Relaxed structures from a DFT study of SiMeCl3 adsorbed on Ru(0001), with a full layer of H in fcc hollows

They can include metastable forms and reference structures, such as a clean host or a free molecule. Learned potentials proposed many of the starting structures, and made any amorphous part.

A slab (CCl3H19Ru64Si), relaxed in r2SCAN+rVV10 with the first 32 atoms held:
88
Lattice="10.788 0 0 -5.394 9.3427 0 0 0 28" pbc="T T F"
Ru 0 1.557 5
Ru 2.697 1.557 5
Ru 5.394 1.557 5
Ru 8.091 1.557 5
Ru -1.349 3.893 5
Ru 1.349 3.893 5
Ru 4.045 3.893 5
Ru 6.743 3.893 5
Ru -2.697 6.229 5
Ru 0 6.229 5
Ru 2.697 6.229 5
Ru 5.394 6.229 5
Ru -4.045 8.564 5
Ru -1.349 8.564 5
Ru 1.349 8.564 5
Ru 4.045 8.564 5
Ru 1.349 0.779 7.126
Ru 4.045 0.779 7.126
Ru 6.743 0.779 7.126
Ru 9.44 0.779 7.126
Ru 0 3.114 7.126
Ru 2.697 3.114 7.126
Ru 5.394 3.114 7.126
Ru 8.091 3.114 7.126
Ru -1.349 5.45 7.126
Ru 1.349 5.45 7.126
Ru 4.045 5.45 7.126
Ru 6.743 5.45 7.126
Ru -2.697 7.786 7.126
Ru 0 7.786 7.126
Ru 2.697 7.786 7.126
Ru 5.394 7.786 7.126
Ru 0.005 1.554 9.232
Ru 2.702 1.555 9.234
Ru 5.399 1.555 9.232
Ru 8.096 1.555 9.233
Ru -1.344 3.89 9.23
Ru 1.353 3.891 9.233
Ru 4.051 3.89 9.23
Ru 6.748 3.89 9.233
Ru -2.692 6.226 9.232
Ru 0.005 6.225 9.233
Ru 2.702 6.226 9.232
Ru 5.399 6.225 9.231
Ru -4.04 8.562 9.234
Ru -1.343 8.562 9.233
Ru 1.354 8.562 9.231
Ru 4.05 8.562 9.231
Ru 1.357 0.773 11.336
Ru 4.053 0.774 11.338
Ru 6.75 0.774 11.337
Ru 9.448 0.775 11.338
Ru 0.006 3.111 11.337
Ru 2.706 3.111 11.337
Ru 5.401 3.11 11.337
Ru 8.1 3.111 11.338
Ru -1.341 5.445 11.336
Ru 1.356 5.446 11.338
Ru 4.053 5.444 11.336
Ru 6.751 5.445 11.338
Ru -2.69 7.783 11.336
Ru 0.009 7.782 11.337
Ru 2.703 7.783 11.336
Ru 5.404 7.783 11.337
H 2.717 0 12.368
H -1.335 2.327 12.376
H 1.358 2.346 12.361
H 4.052 2.328 12.376
H 6.753 2.33 12.372
H -2.688 4.67 12.376
H 0.01 4.666 12.374
H 2.709 4.666 12.375
H 5.405 4.667 12.375
H -1.325 6.994 12.361
H 1.36 7.002 12.374
H 4.052 6.999 12.365
H 6.744 6.997 12.37
H 0.007 9.335 12.376
H 2.709 9.337 12.375
H 5.397 9.331 12.37
H 5.21 7.686 14.414
Cl 1.458 1.177 15.187
Cl -2.305 7.641 15.187
C 5.307 7.743 15.5
H 5.318 6.729 15.904
H 4.443 8.275 15.901
Si -3.931 8.621 15.944
Cl -3.712 8.744 17.966

A slab (CCl3H19Ru64Si), relaxed in r2SCAN+rVV10 with the first 32 atoms held:
88
Lattice="10.788 0 0 -5.394 9.3427 0 0 0 28" pbc="T T F"
Ru 0 1.557 5
Ru 2.697 1.557 5
Ru 5.394 1.557 5
Ru 8.091 1.557 5
Ru -1.349 3.893 5
Ru 1.349 3.893 5
Ru 4.045 3.893 5
Ru 6.743 3.893 5
Ru -2.697 6.229 5
Ru 0 6.229 5
Ru 2.697 6.229 5
Ru 5.394 6.229 5
Ru -4.045 8.564 5
Ru -1.349 8.564 5
Ru 1.349 8.564 5
Ru 4.045 8.564 5
Ru 1.349 0.779 7.126
Ru 4.045 0.779 7.126
Ru 6.743 0.779 7.126
Ru 9.44 0.779 7.126
Ru 0 3.114 7.126
Ru 2.697 3.114 7.126
Ru 5.394 3.114 7.126
Ru 8.091 3.114 7.126
Ru -1.349 5.45 7.126
Ru 1.349 5.45 7.126
Ru 4.045 5.45 7.126
Ru 6.743 5.45 7.126
Ru -2.697 7.786 7.126
Ru 0 7.786 7.126
Ru 2.697 7.786 7.126
Ru 5.394 7.786 7.126
Ru 0.005 1.554 9.234
Ru 2.702 1.555 9.232
Ru 5.399 1.555 9.23
Ru 8.096 1.555 9.233
Ru -1.344 3.89 9.231
Ru 1.354 3.89 9.232
Ru 4.051 3.89 9.233
Ru 6.747 3.89 9.233
Ru -2.693 6.225 9.231
Ru 0.005 6.226 9.232
Ru 2.703 6.226 9.23
Ru 5.399 6.226 9.232
Ru -4.04 8.562 9.234
Ru -1.343 8.561 9.233
Ru 1.353 8.562 9.233
Ru 4.05 8.561 9.233
Ru 1.354 0.774 11.336
Ru 4.054 0.775 11.337
Ru 6.749 0.775 11.337
Ru 9.449 0.774 11.336
Ru 0.008 3.108 11.337
Ru 2.705 3.11 11.338
Ru 5.402 3.109 11.338
Ru 8.098 3.109 11.338
Ru -1.343 5.447 11.336
Ru 1.358 5.447 11.336
Ru 4.053 5.447 11.337
Ru 6.75 5.447 11.337
Ru -2.689 7.78 11.337
Ru 0.008 7.781 11.338
Ru 2.705 7.78 11.337
Ru 5.402 7.781 11.338
H -1.337 2.337 12.371
H 1.355 2.342 12.369
H 4.051 2.328 12.376
H 6.757 2.33 12.376
H -2.686 4.664 12.375
H 0.011 4.67 12.365
H 2.707 4.665 12.375
H 5.404 4.666 12.372
H -4.036 7.005 12.376
H -1.339 7 12.374
H 1.36 7 12.375
H 4.056 7.005 12.375
H -5.382 9.326 12.367
H -2.674 9.33 12.362
H 0.01 9.337 12.374
H 2.694 9.33 12.363
H -0.223 3.346 14.428
Cl 9.3 0.334 15.198
Cl 1.793 0.753 15.185
C -0.191 3.235 15.513
H -1.126 3.61 15.931
H 0.636 3.83 15.903
Si 0.037 1.467 15.952
Cl 0.078 1.212 17.973

A slab (CCl3H19Ru64Si), relaxed in r2SCAN+rVV10 with the first 32 atoms held:
88
Lattice="10.788 0 0 -5.394 9.3427 0 0 0 28" pbc="T T F"
Ru 0 1.557 5
Ru 2.697 1.557 5
Ru 5.394 1.557 5
Ru 8.091 1.557 5
Ru -1.349 3.893 5
Ru 1.349 3.893 5
Ru 4.045 3.893 5
Ru 6.743 3.893 5
Ru -2.697 6.229 5
Ru 0 6.229 5
Ru 2.697 6.229 5
Ru 5.394 6.229 5
Ru -4.045 8.564 5
Ru -1.349 8.564 5
Ru 1.349 8.564 5
Ru 4.045 8.564 5
Ru 1.349 0.779 7.126
Ru 4.045 0.779 7.126
Ru 6.743 0.779 7.126
Ru 9.44 0.779 7.126
Ru 0 3.114 7.126
Ru 2.697 3.114 7.126
Ru 5.394 3.114 7.126
Ru 8.091 3.114 7.126
Ru -1.349 5.45 7.126
Ru 1.349 5.45 7.126
Ru 4.045 5.45 7.126
Ru 6.743 5.45 7.126
Ru -2.697 7.786 7.126
Ru 0 7.786 7.126
Ru 2.697 7.786 7.126
Ru 5.394 7.786 7.126
Ru 0.005 1.554 9.233
Ru 2.702 1.554 9.233
Ru 5.399 1.555 9.23
Ru 8.096 1.555 9.233
Ru -1.344 3.89 9.23
Ru 1.353 3.89 9.232
Ru 4.051 3.89 9.231
Ru 6.748 3.89 9.232
Ru -2.692 6.226 9.233
Ru 0.005 6.225 9.232
Ru 2.702 6.226 9.233
Ru 5.399 6.225 9.232
Ru -4.04 8.562 9.234
Ru -1.344 8.561 9.233
Ru 1.354 8.562 9.231
Ru 4.05 8.562 9.232
Ru 1.356 0.773 11.336
Ru 4.052 0.773 11.337
Ru 6.751 0.774 11.337
Ru 9.448 0.774 11.338
Ru 0.007 3.11 11.337
Ru 2.704 3.111 11.337
Ru 5.402 3.111 11.337
Ru 8.099 3.11 11.338
Ru -1.341 5.445 11.337
Ru 1.356 5.446 11.337
Ru 4.053 5.445 11.337
Ru 6.75 5.446 11.338
Ru -2.69 7.782 11.336
Ru 0.008 7.78 11.336
Ru 2.704 7.782 11.337
Ru 5.402 7.782 11.338
H 2.717 0 12.369
H -1.335 2.328 12.376
H 1.359 2.345 12.365
H 4.052 2.332 12.369
H 6.751 2.329 12.374
H -2.687 4.67 12.375
H 0.01 4.665 12.374
H 2.707 4.665 12.374
H 5.405 4.664 12.374
H -1.326 6.994 12.366
H 1.358 7.002 12.374
H 4.056 7.001 12.373
H 6.741 6.998 12.368
H 0.01 9.333 12.369
H 2.707 9.338 12.374
H 5.395 9.329 12.368
H 4.36 0.942 14.425
Cl 1.083 0.968 15.193
Cl -2.665 7.44 15.191
C 4.26 0.883 15.511
H 5.126 0.354 15.913
H 4.243 1.895 15.917
Si -2.68 9.339 15.95
Cl -2.9 9.211 17.971

A slab (CCl3H19Ru64Si), relaxed in r2SCAN+rVV10 with the first 32 atoms held:
88
Lattice="10.788 0 0 -5.394 9.3427 0 0 0 28" pbc="T T F"
Ru 0 1.557 5
Ru 2.697 1.557 5
Ru 5.394 1.557 5
Ru 8.091 1.557 5
Ru -1.349 3.893 5
Ru 1.349 3.893 5
Ru 4.045 3.893 5
Ru 6.743 3.893 5
Ru -2.697 6.229 5
Ru 0 6.229 5
Ru 2.697 6.229 5
Ru 5.394 6.229 5
Ru -4.045 8.564 5
Ru -1.349 8.564 5
Ru 1.349 8.564 5
Ru 4.045 8.564 5
Ru 1.349 0.779 7.126
Ru 4.045 0.779 7.126
Ru 6.743 0.779 7.126
Ru 9.44 0.779 7.126
Ru 0 3.114 7.126
Ru 2.697 3.114 7.126
Ru 5.394 3.114 7.126
Ru 8.091 3.114 7.126
Ru -1.349 5.45 7.126
Ru 1.349 5.45 7.126
Ru 4.045 5.45 7.126
Ru 6.743 5.45 7.126
Ru -2.697 7.786 7.126
Ru 0 7.786 7.126
Ru 2.697 7.786 7.126
Ru 5.394 7.786 7.126
Ru 0.005 1.555 9.233
Ru 2.702 1.554 9.234
Ru 5.399 1.555 9.233
Ru 8.097 1.554 9.232
Ru -1.343 3.89 9.232
Ru 1.354 3.89 9.233
Ru 4.051 3.89 9.232
Ru 6.748 3.89 9.232
Ru -2.692 6.226 9.231
Ru 0.005 6.225 9.234
Ru 2.701 6.226 9.232
Ru 5.399 6.226 9.23
Ru -4.041 8.561 9.232
Ru -1.343 8.562 9.232
Ru 1.353 8.561 9.23
Ru 4.05 8.562 9.233
Ru 1.356 0.774 11.338
Ru 4.053 0.775 11.339
Ru 6.75 0.774 11.337
Ru 9.447 0.775 11.338
Ru 0.007 3.111 11.338
Ru 2.706 3.111 11.338
Ru 5.4 3.109 11.335
Ru 8.1 3.11 11.336
Ru -1.34 5.445 11.336
Ru 1.355 5.445 11.339
Ru 4.053 5.444 11.336
Ru 6.75 5.445 11.335
Ru -2.689 7.782 11.336
Ru 0.008 7.782 11.338
Ru 2.702 7.782 11.337
Ru 5.404 7.782 11.336
H -1.339 2.331 12.376
H 1.359 2.33 12.373
H 4.052 2.327 12.375
H 6.76 2.323 12.364
H 0.011 4.665 12.376
H 2.711 4.667 12.376
H 5.405 4.676 12.367
H 8.092 4.66 12.365
H -4.032 7 12.371
H -1.337 7.006 12.37
H 1.358 7.002 12.375
H 4.051 7.004 12.365
H -5.384 9.334 12.375
H -2.686 9.337 12.374
H 0.011 9.339 12.374
H 2.707 9.337 12.374
H 5.215 6.471 14.425
Cl 6.127 3.339 15.241
Cl -2.389 5.749 15.252
C 5.286 6.407 15.513
H 4.316 6.103 15.911
H 5.537 7.393 15.906
Si 6.575 5.189 15.985
Cl 6.729 5.036 18.012

A slab (CCl3H19Ru64Si), relaxed in rev-vdW-DF2 with the first 32 atoms held:
88
Lattice="10.8452 0 0 -5.4226 9.3922 0 0 0 28.1484" pbc="T T F"
Ru 0 1.565 5.027
Ru 2.711 1.565 5.027
Ru 5.423 1.565 5.027
Ru 8.134 1.565 5.027
Ru -1.356 3.914 5.027
Ru 1.356 3.914 5.027
Ru 4.066 3.914 5.027
Ru 6.779 3.914 5.027
Ru -2.711 6.262 5.027
Ru 0 6.262 5.027
Ru 2.711 6.262 5.027
Ru 5.423 6.262 5.027
Ru -4.066 8.609 5.027
Ru -1.356 8.609 5.027
Ru 1.356 8.609 5.027
Ru 4.066 8.609 5.027
Ru 1.356 0.783 7.164
Ru 4.066 0.783 7.164
Ru 6.779 0.783 7.164
Ru 9.49 0.783 7.164
Ru 0 3.131 7.164
Ru 2.711 3.131 7.164
Ru 5.423 3.131 7.164
Ru 8.134 3.131 7.164
Ru -1.356 5.479 7.164
Ru 1.356 5.479 7.164
Ru 4.066 5.479 7.164
Ru 6.779 5.479 7.164
Ru -2.711 7.827 7.164
Ru 0 7.827 7.164
Ru 2.711 7.827 7.164
Ru 5.423 7.827 7.164
Ru 0.005 1.563 9.28
Ru 2.717 1.563 9.281
Ru 5.428 1.563 9.28
Ru 8.139 1.563 9.282
Ru -1.351 3.911 9.279
Ru 1.36 3.911 9.281
Ru 4.072 3.91 9.279
Ru 6.784 3.911 9.281
Ru -2.707 6.259 9.281
Ru 0.005 6.259 9.281
Ru 2.716 6.259 9.281
Ru 5.428 6.258 9.28
Ru -4.062 8.607 9.281
Ru -1.351 8.607 9.281
Ru 1.361 8.607 9.28
Ru 4.072 8.607 9.279
Ru 1.364 0.778 11.394
Ru 4.074 0.779 11.396
Ru 6.784 0.779 11.396
Ru 9.496 0.78 11.396
Ru 0.006 3.128 11.395
Ru 2.719 3.127 11.395
Ru 5.428 3.127 11.396
Ru 8.142 3.128 11.397
Ru -1.349 5.475 11.396
Ru 1.362 5.475 11.397
Ru 4.074 5.473 11.395
Ru 6.785 5.475 11.396
Ru -2.705 7.825 11.394
Ru 0.007 7.823 11.396
Ru 2.716 7.824 11.395
Ru 5.431 7.824 11.395
H 2.727 0 12.437
H -1.344 2.34 12.443
H 4.073 2.341 12.443
H 6.787 2.343 12.44
H 1.365 2.354 12.431
H -2.703 4.695 12.443
H 0.009 4.691 12.442
H 2.722 4.691 12.442
H 5.432 4.692 12.442
H -1.338 7.034 12.435
H 1.366 7.04 12.442
H 4.075 7.038 12.434
H 6.778 7.037 12.438
H -5.417 9.384 12.437
H 0.006 9.386 12.443
H 2.722 9.387 12.442
H 5.038 7.949 14.526
Cl 1.509 1.25 15.317
Cl -2.529 7.615 15.312
C 5.138 7.991 15.621
H 5.065 6.971 16.023
H 4.318 8.598 16.029
Si -4.079 8.736 16.073
Cl -3.853 8.836 18.11

A slab (CCl3H19Ru64Si), relaxed in vdW-DF2 with the first 32 atoms held:
88
Lattice="11.1785 0 0 -5.5893 9.6809 0 0 0 29.0136" pbc="T T F"
Ru 0 1.613 5.181
Ru 2.795 1.613 5.181
Ru 5.589 1.613 5.181
Ru 8.384 1.613 5.181
Ru -1.398 4.034 5.181
Ru 1.398 4.034 5.181
Ru 4.191 4.034 5.181
Ru 6.987 4.034 5.181
Ru -2.795 6.455 5.181
Ru 0 6.455 5.181
Ru 2.795 6.455 5.181
Ru 5.589 6.455 5.181
Ru -4.191 8.874 5.181
Ru -1.398 8.874 5.181
Ru 1.398 8.874 5.181
Ru 4.191 8.874 5.181
Ru 1.398 0.807 7.384
Ru 4.191 0.807 7.384
Ru 6.987 0.807 7.384
Ru 9.782 0.807 7.384
Ru 0 3.227 7.384
Ru 2.795 3.227 7.384
Ru 5.589 3.227 7.384
Ru 8.384 3.227 7.384
Ru -1.398 5.647 7.384
Ru 1.398 5.647 7.384
Ru 4.191 5.647 7.384
Ru 6.987 5.647 7.384
Ru -2.795 8.068 7.384
Ru 0 8.068 7.384
Ru 2.795 8.068 7.384
Ru 5.589 8.068 7.384
Ru 0.005 1.611 9.566
Ru 2.8 1.611 9.567
Ru 5.595 1.611 9.566
Ru 8.39 1.611 9.567
Ru -1.392 4.03 9.564
Ru 1.403 4.031 9.567
Ru 4.198 4.031 9.565
Ru 6.992 4.031 9.567
Ru -2.789 6.451 9.566
Ru 0.006 6.451 9.566
Ru 2.8 6.451 9.566
Ru 5.595 6.45 9.565
Ru -4.186 8.871 9.566
Ru -1.391 8.871 9.566
Ru 1.403 8.872 9.565
Ru 4.197 8.872 9.565
Ru 1.405 0.803 11.743
Ru 4.199 0.804 11.747
Ru 6.992 0.803 11.748
Ru 9.788 0.804 11.747
Ru 0.006 3.224 11.747
Ru 2.802 3.224 11.747
Ru 5.595 3.223 11.747
Ru 8.392 3.224 11.748
Ru -1.391 5.643 11.747
Ru 1.404 5.644 11.748
Ru 4.199 5.642 11.746
Ru 6.994 5.644 11.748
Ru -2.788 8.065 11.743
Ru 0.007 8.064 11.747
Ru 2.8 8.065 11.746
Ru 5.597 8.065 11.745
H 2.807 0.001 12.762
H -1.389 2.414 12.772
H 1.404 2.427 12.76
H 4.196 2.415 12.771
H 6.993 2.417 12.768
H -2.789 4.84 12.772
H 0.006 4.837 12.77
H 2.802 4.837 12.77
H 5.597 4.838 12.77
H -1.383 7.253 12.762
H 1.404 7.258 12.77
H 4.199 7.258 12.766
H 6.986 7.256 12.767
H 0.004 9.676 12.771
H 2.802 9.678 12.77
H 5.591 9.671 12.766
H 5.508 7.942 14.99
Cl 1.431 1.223 15.762
Cl -2.348 8.064 15.77
C 5.601 8.003 16.076
H 5.667 6.991 16.481
H 4.71 8.489 16.479
Si -4.055 8.975 16.534
Cl -3.851 9.111 18.593
